Relaxed surfaces of HfTe5 (Cmcm)

Miller indices refer to the conventional cell with roughly a = 4.0 Å, b = 14.5 Å, c = 13.7 Å. A slab's termination, or an adsorbate's site, needn't be the most stable one. Unless it was free, the lattice is the bulk crystal's, which may come from another functional.

A (010) slab (2 Hf and 10 Te atoms), relaxed in RPBE:
12
Lattice="3.9893 0 0 0 13.733 0 0 0 20.2458" pbc="T T F"
Te 0 8.908 7.399
Te 0 11.691 7.399
Te 1.995 3.433 8.883
Hf 1.995 10.3 9.104
Te 0 0.919 9.539
Te 0 5.948 9.539
Te 1.995 7.785 10.707
Te 1.995 12.814 10.707
Hf 0 3.433 11.142
Te 0 10.3 11.363
Te 1.995 2.042 12.847
Te 1.995 4.825 12.847

A (010) slab with C added as an adsorbate (1 C, 4 Hf and 20 Te atoms), relaxed in RPBE with the first 12 atoms held:
25
Lattice="7.9786 0 0 0 13.733 0 0 0 20.2458" pbc="T T F"
Te 0 8.908 6.149
Te 3.989 8.908 6.149
Te 0 11.691 6.149
Te 3.989 11.691 6.149
Te 1.995 3.433 7.633
Te 5.984 3.433 7.633
Hf 1.995 10.3 7.854
Hf 5.984 10.3 7.854
Te 0 0.919 8.289
Te 3.989 0.919 8.289
Te 0 5.948 8.289
Te 3.989 5.948 8.289
Te 1.997 7.796 9.428
Te 5.986 7.768 9.448
Te 1.982 12.805 9.422
Te 5.975 12.824 9.447
Hf 0.134 3.437 9.935
Hf 3.884 3.41 9.987
Te 0 10.303 10.117
Te 3.992 10.31 10.118
C 1.886 2.707 11.1
Te 5.993 4.81 11.607
Te 1.973 4.906 11.61
Te 6.102 2.043 11.679
Te 2.865 1.398 12.354

A (010) slab with O added as an adsorbate (4 Hf, 1 O and 20 Te atoms), relaxed in RPBE with the first 12 atoms held:
25
Lattice="7.9786 0 0 0 13.733 0 0 0 20.2458" pbc="T T F"
Te 0 8.908 6.149
Te 3.989 8.908 6.149
Te 0 11.691 6.149
Te 3.989 11.691 6.149
Te 1.995 3.433 7.633
Te 5.984 3.433 7.633
Hf 1.995 10.3 7.854
Hf 5.984 10.3 7.854
Te 0 0.919 8.289
Te 3.989 0.919 8.289
Te 0 5.948 8.289
Te 3.989 5.948 8.289
Te 5.986 7.781 9.447
Te 1.986 7.771 9.456
Te 1.991 12.83 9.462
Te 5.986 12.82 9.457
Hf 4.031 3.449 9.864
Hf 7.968 3.355 9.961
Te 0.002 10.312 10.116
Te 3.989 10.315 10.113
O 0.419 2.089 11.353
Te 2.144 4.876 11.582
Te 6.037 4.887 11.586
Te 2.435 2.123 12
Te 5.489 2.224 12.14

A (010) slab with O added as an adsorbate (4 Hf, 1 O and 20 Te atoms), relaxed in RPBE with the first 12 atoms held:
25
Lattice="7.9786 0 0 0 13.733 0 0 0 20.2458" pbc="T T F"
Te 0 8.908 6.149
Te 3.989 8.908 6.149
Te 0 11.691 6.149
Te 3.989 11.691 6.149
Te 1.995 3.433 7.633
Te 5.984 3.433 7.633
Hf 1.995 10.3 7.854
Hf 5.984 10.3 7.854
Te 0 0.919 8.289
Te 3.989 0.919 8.289
Te 0 5.948 8.289
Te 3.989 5.948 8.289
Te 1.987 7.772 9.455
Te 5.991 7.772 9.455
Te 1.991 12.825 9.459
Te 5.988 12.825 9.459
Hf 3.989 3.444 9.841
Hf 0 3.34 9.995
Te 0 10.314 10.116
Te 3.989 10.319 10.114
O 0 2.18 11.462
Te 2.07 4.869 11.574
Te 5.908 4.869 11.574
Te 2.527 2.17 12.138
Te 5.451 2.17 12.138

A (010) slab (4 Hf and 20 Te atoms), relaxed in RPBE with the first 12 atoms held:
24
Lattice="7.9786 0 0 0 13.733 0 0 0 20.2458" pbc="T T F"
Te 0 8.908 6.149
Te 3.989 8.908 6.149
Te 0 11.691 6.149
Te 3.989 11.691 6.149
Te 1.995 3.433 7.633
Te 5.984 3.433 7.633
Hf 1.995 10.3 7.854
Hf 5.984 10.3 7.854
Te 0 0.919 8.289
Te 3.989 0.919 8.289
Te 0 5.948 8.289
Te 3.989 5.948 8.289
Te 1.993 7.782 9.452
Te 5.979 7.781 9.452
Te 1.997 12.822 9.454
Te 5.99 12.822 9.453
Hf 0.001 3.434 9.889
Hf 3.988 3.433 9.888
Te 0 10.293 10.112
Te 3.989 10.312 10.113
Te 1.986 2.025 11.582
Te 5.98 2.04 11.588
Te 1.998 4.81 11.596
Te 5.989 4.826 11.589
